Relaxed structures: Fm-3m VN(100) on Immm CsS(011)

14 cells of VN(100) on 4 of CsS(011), with [03-1] along [11-1]; the film is strained by +3.6% and −3.0% in the plane and +0.2% along its normal. The learned potential PET-MAD placed the film on the substrate, for up to three pairs of terminations. DFT then relaxed up to 6 Å on each side of the interface, with the rest of the substrate held and the rest of the film rigid, and the same atoms of each slab alone.

The interface (32 Cs, 84 N, 32 S and 84 V atoms), relaxed in r2SCAN+rVV10:
232
Lattice="2.5659 5.7597 0 -17.9611 5.7597 0 0 0 46.08" pbc="T T F"
Cs -5.136 2.55 6.844
Cs -0.004 2.55 6.844
Cs -12.833 8.31 6.844
Cs -7.702 8.31 6.844
S -15.402 6.061 7.347
S -10.271 6.061 7.347
S -5.139 6.061 7.347
S -0.007 6.061 7.347
S -2.573 1.634 8.993
S -15.402 7.394 8.993
S -10.27 7.394 8.993
S -5.139 7.394 8.993
Cs -12.837 5.11 9.495
Cs -7.705 5.11 9.495
Cs -2.573 5.11 9.495
Cs -15.402 10.87 9.495
Cs -2.566 1.47 12.49
Cs -15.395 7.229 12.49
Cs -10.264 7.229 12.49
Cs -5.132 7.229 12.49
S -12.829 4.945 13.01
S -7.698 4.945 13.01
S -2.566 4.945 13.01
S -15.395 10.705 13.01
S 0 0.525 14.634
S -12.829 6.285 14.634
S -7.698 6.285 14.634
S -2.566 6.285 14.634
Cs -10.264 4.001 15.154
Cs -5.132 4.001 15.154
Cs 0 4.001 15.154
Cs -12.829 9.761 15.154
Cs 0 0.376 18.145
Cs -12.829 6.135 18.145
Cs -7.698 6.135 18.145
Cs -2.566 6.135 18.145
S -10.263 3.851 18.665
S -5.132 3.851 18.665
S 0 3.851 18.665
S -12.829 9.611 18.665
S -15.395 5.191 20.289
S -10.264 5.191 20.289
S -5.132 5.191 20.289
S 0 5.191 20.289
Cs -7.698 2.907 20.809
Cs -2.566 2.907 20.809
Cs -15.395 8.667 20.809
Cs -10.264 8.667 20.809
Cs -15.427 5.07 23.834
Cs -10.29 5.112 23.845
Cs -5.159 5.101 23.87
Cs -0.048 5.054 23.86
S -7.722 2.917 24.163
S -2.651 2.859 24.212
S -15.428 8.614 24.153
S -10.249 8.668 24.152
Cs -0.026 1.624 25.943
Cs -12.843 7.418 25.947
Cs -7.746 7.383 25.918
S -7.766 3.913 26.035
Cs -2.622 7.374 25.976
S -15.426 9.658 25.996
S -10.317 9.714 25.994
S -2.589 3.884 26.071
N 0.976 4.821 28.832
N -10.781 4.864 28.829
N -14.079 10.609 28.832
N -1.758 1.915 28.86
N -4.754 1.985 28.948
N -13.76 4.913 28.858
N -4.982 4.926 28.86
N -2.009 4.882 28.865
N -7.928 4.959 28.875
N -16.862 7.716 28.861
N -13.903 7.737 28.86
N -11.065 7.781 28.857
N -8.099 7.78 28.912
N -5.133 7.808 28.873
V -3.16 3.293 29.043
V -15.396 9.083 29.044
V -9.669 9.278 29.041
V -0.155 0.404 29.135
V -9.161 3.397 29.102
V -0.487 3.505 29.123
V -6.397 3.636 29.109
V -0.513 6.137 29.12
V -15.314 6.324 29.132
V -9.594 6.399 29.136
V -3.784 6.394 29.145
V -12.599 9.27 29.112
V -12.268 6.193 29.156
V -6.475 6.308 29.163
V -4.644 1.998 30.876
V -1.998 2.107 30.907
V -13.718 4.838 30.948
V -7.788 4.756 30.935
V -2.049 4.861 30.942
V -10.933 5.01 30.922
V -5.11 5.008 30.942
V 0.815 4.983 30.891
V -16.742 7.697 30.921
V -10.923 7.705 30.934
V -14.125 7.881 30.906
V -8.226 7.851 30.922
V -14.168 10.652 30.946
N -0.309 0.599 31.03
N -0.467 3.425 31.024
N -9.342 3.492 31.025
N -3.476 3.541 31.01
N -12.455 6.399 31.048
N -3.608 6.367 31.027
V -5.215 7.903 31.008
N -12.596 9.197 31.013
N -9.66 9.247 31.034
N -15.6 9.289 31.01
N -6.256 3.401 31.063
N -15.279 6.274 31.065
N -9.416 6.283 31.057
N -0.682 6.33 31.067
N -6.605 6.404 31.052
N -4.706 1.934 33.039
N -1.868 2.032 33.039
N -13.726 4.823 33.042
N -7.839 4.834 33.033
N -10.861 4.918 33.044
N -4.975 4.91 33.044
N 0.923 4.857 33.023
N -16.834 7.713 33.026
N -10.979 7.744 33.037
N -8.067 7.745 33.047
N -13.978 7.804 33.029
N -14.124 10.656 33.045
V -0.23 0.545 33.149
V -9.269 3.498 33.136
V -3.47 3.451 33.141
N -2.021 4.876 33.051
V -6.539 6.321 33.104
V -3.502 6.292 33.136
V -12.464 6.388 33.114
N -5.154 7.805 33.064
V -15.556 9.21 33.134
V -6.153 3.311 33.183
V -0.356 3.316 33.159
V -15.152 6.215 33.182
V -9.332 6.181 33.175
V -0.507 6.21 33.192
V -12.47 9.086 33.172
V -9.517 9.116 33.182
N -0.438 0.699 35.097
V -4.928 2.139 35.097
V -1.996 2.139 35.097
V 0.937 2.139 35.097
N -9.418 3.579 35.097
N -6.486 3.579 35.097
N -3.554 3.579 35.097
N -0.621 3.579 35.097
V -13.909 5.019 35.097
V -10.976 5.019 35.097
V -8.044 5.019 35.097
V -5.111 5.019 35.097
V -2.179 5.019 35.097
V 0.753 5.019 35.097
N -15.467 6.459 35.097
N -12.534 6.459 35.097
N -9.602 6.459 35.097
N -6.669 6.459 35.097
N -3.737 6.459 35.097
N -0.804 6.459 35.097
V -14.092 7.899 35.097
V -11.16 7.899 35.097
V -8.227 7.899 35.097
V -5.295 7.899 35.097
N -15.65 9.339 35.097
N -12.717 9.339 35.097
N -9.785 9.339 35.097
V -14.275 10.779 35.097
N -4.825 2.041 37.123
N -1.893 2.041 37.123
N -13.806 4.921 37.123
N -10.873 4.921 37.123
N -7.941 4.921 37.123
N -5.008 4.921 37.123
N -2.076 4.921 37.123
N 0.857 4.921 37.123
N -16.921 7.801 37.123
N -13.989 7.801 37.123
N -11.056 7.801 37.123
N -8.124 7.801 37.123
N -5.192 7.801 37.123
N -14.172 10.68 37.123
V -0.306 0.573 37.223
V -9.286 3.452 37.223
V -6.354 3.452 37.223
V -3.422 3.452 37.223
V -0.489 3.452 37.223
V -15.335 6.332 37.223
V -12.402 6.332 37.223
V -9.47 6.332 37.223
V -6.537 6.332 37.223
V -3.605 6.332 37.223
V -0.672 6.332 37.223
V -15.518 9.212 37.223
V -12.585 9.212 37.223
V -9.653 9.212 37.223
V -5.003 2.2 39.027
V -2.07 2.2 39.027
V 0.862 2.2 39.027
V -13.983 5.08 39.027
V -11.051 5.08 39.027
V -8.118 5.08 39.027
V -5.186 5.08 39.027
V -2.254 5.08 39.027
V 0.679 5.08 39.027
V -14.167 7.96 39.027
V -11.234 7.96 39.027
V -8.302 7.96 39.027
V -5.369 7.96 39.027
V -14.35 10.84 39.027
N -0.468 0.721 39.272
N -9.449 3.6 39.272
N -6.516 3.6 39.272
N -3.584 3.6 39.272
N -0.651 3.6 39.272
N -15.497 6.48 39.272
N -12.564 6.48 39.272
N -9.632 6.48 39.272
N -6.7 6.48 39.272
N -3.767 6.48 39.272
N -0.835 6.48 39.272
N -15.68 9.36 39.272
N -12.748 9.36 39.272
N -9.815 9.36 39.272

The strained slab of Fm-3m VN(100) alone (84 N and 84 V atoms), relaxed in r2SCAN+rVV10:
168
Lattice="2.5659 5.7597 0 -17.9611 5.7597 0 0 0 24" pbc="T T F"
N 0.898 4.865 6.715
N -4.703 1.847 6.784
N -1.84 1.97 6.793
N -7.802 4.702 6.845
N -4.881 4.714 6.781
N -2.008 4.809 6.793
N -13.936 5.063 6.776
N -11.024 5.121 6.84
N -5.071 7.586 6.768
N -16.971 7.8 6.759
N -14.075 7.908 6.787
N -11.163 7.968 6.781
N -14.195 10.717 6.816
N -8.15 7.842 6.872
V -9.81 6.628 7.049
V -0.344 0.554 7.07
V -8.998 3.177 7.067
V -6.167 3.223 7.076
V -3.357 3.297 7.079
V -0.463 3.44 7.06
V -6.341 6.018 7.066
V -3.511 6.179 7.063
V -0.532 6.185 7.065
V -15.484 6.509 7.082
V -12.596 6.493 7.073
V -15.616 9.284 7.059
V -12.671 9.328 7.062
V -9.862 9.547 7.06
V -7.84 4.777 8.842
V 0.746 4.99 8.85
V -8.28 7.871 8.782
V -4.85 2.035 8.861
V -2.01 2.108 8.887
V -2.033 4.828 8.901
V -13.745 4.859 8.858
V -5.156 4.986 8.853
V -10.957 5.074 8.914
V -16.8 7.713 8.867
V -10.94 7.735 8.877
V -5.266 7.796 8.876
V -14.138 7.908 8.901
V -14.153 10.674 8.921
N -0.356 0.612 8.965
N -6.371 3.409 9.027
N -0.487 3.419 8.975
N -9.38 3.491 8.952
N -3.518 3.51 8.995
N -15.31 6.316 9.012
N -9.434 6.308 8.98
N -3.65 6.309 8.971
N -6.656 6.376 8.97
N -0.756 6.365 8.993
N -12.51 6.457 8.964
N -12.613 9.222 8.972
N -15.628 9.317 8.969
N -9.669 9.281 9
N -4.79 1.941 10.982
N -1.91 2.051 10.992
N -13.761 4.848 10.975
N -7.883 4.842 10.971
N -10.891 4.935 11.001
N -5.048 4.921 10.982
N -2.038 4.856 10.988
N 0.853 4.896 10.971
V -12.48 6.394 11.038
N -16.855 7.721 10.965
N -14.015 7.827 10.994
N -11.017 7.756 10.977
N -8.116 7.773 10.986
N -5.204 7.799 10.993
N -14.171 10.678 11.01
V -0.295 0.605 11.094
V -6.207 3.32 11.145
V -0.375 3.31 11.139
V -9.266 3.469 11.074
V -3.509 3.493 11.086
V -15.197 6.233 11.146
V -9.355 6.201 11.123
V -3.528 6.192 11.104
V -0.599 6.268 11.121
V -6.635 6.356 11.083
V -12.501 9.118 11.126
V -9.571 9.131 11.131
V -15.606 9.232 11.089
N -0.487 0.715 13.045
V -4.977 2.155 13.045
V -2.044 2.155 13.045
V 0.888 2.155 13.045
N -9.467 3.595 13.045
N -6.535 3.595 13.045
N -3.602 3.595 13.045
N -0.67 3.595 13.045
V -13.957 5.034 13.045
V -11.025 5.034 13.045
V -8.093 5.034 13.045
V -5.16 5.034 13.045
V -2.228 5.034 13.045
V 0.705 5.034 13.045
N -15.515 6.474 13.045
N -12.583 6.474 13.045
N -9.65 6.474 13.045
N -6.718 6.474 13.045
N -3.786 6.474 13.045
N -0.853 6.474 13.045
V -14.141 7.914 13.045
V -11.208 7.914 13.045
V -8.276 7.914 13.045
V -5.343 7.914 13.045
N -15.699 9.354 13.045
N -12.766 9.354 13.045
N -9.834 9.354 13.045
V -14.324 10.794 13.045
N -4.874 2.056 15.071
N -1.941 2.056 15.071
N -13.854 4.936 15.071
N -10.922 4.936 15.071
N -7.989 4.936 15.071
N -5.057 4.936 15.071
N -2.125 4.936 15.071
N 0.808 4.936 15.071
N -16.97 7.816 15.071
N -14.038 7.816 15.071
N -11.105 7.816 15.071
N -8.173 7.816 15.071
N -5.24 7.816 15.071
N -14.221 10.696 15.071
V -0.355 0.588 15.171
V -9.335 3.468 15.171
V -6.403 3.468 15.171
V -3.47 3.468 15.171
V -0.538 3.468 15.171
V -15.383 6.348 15.171
V -12.451 6.348 15.171
V -9.518 6.348 15.171
V -6.586 6.348 15.171
V -3.654 6.348 15.171
V -0.721 6.348 15.171
V -15.567 9.228 15.171
V -12.634 9.228 15.171
V -9.702 9.228 15.171
V -5.051 2.216 16.975
V -2.119 2.216 16.975
V 0.813 2.216 16.975
V -14.032 5.096 16.975
V -11.1 5.096 16.975
V -8.167 5.096 16.975
V -5.235 5.096 16.975
V -2.302 5.096 16.975
V 0.63 5.096 16.975
V -14.215 7.976 16.975
V -11.283 7.976 16.975
V -8.35 7.976 16.975
V -5.418 7.976 16.975
V -14.399 10.855 16.975
N -0.517 0.736 17.221
N -9.497 3.616 17.221
N -6.565 3.616 17.221
N -3.633 3.616 17.221
N -0.7 3.616 17.221
N -15.546 6.496 17.221
N -12.613 6.496 17.221
N -9.681 6.496 17.221
N -6.748 6.496 17.221
N -3.816 6.496 17.221
N -0.883 6.496 17.221
N -15.729 9.376 17.221
N -12.796 9.376 17.221
N -9.864 9.376 17.221
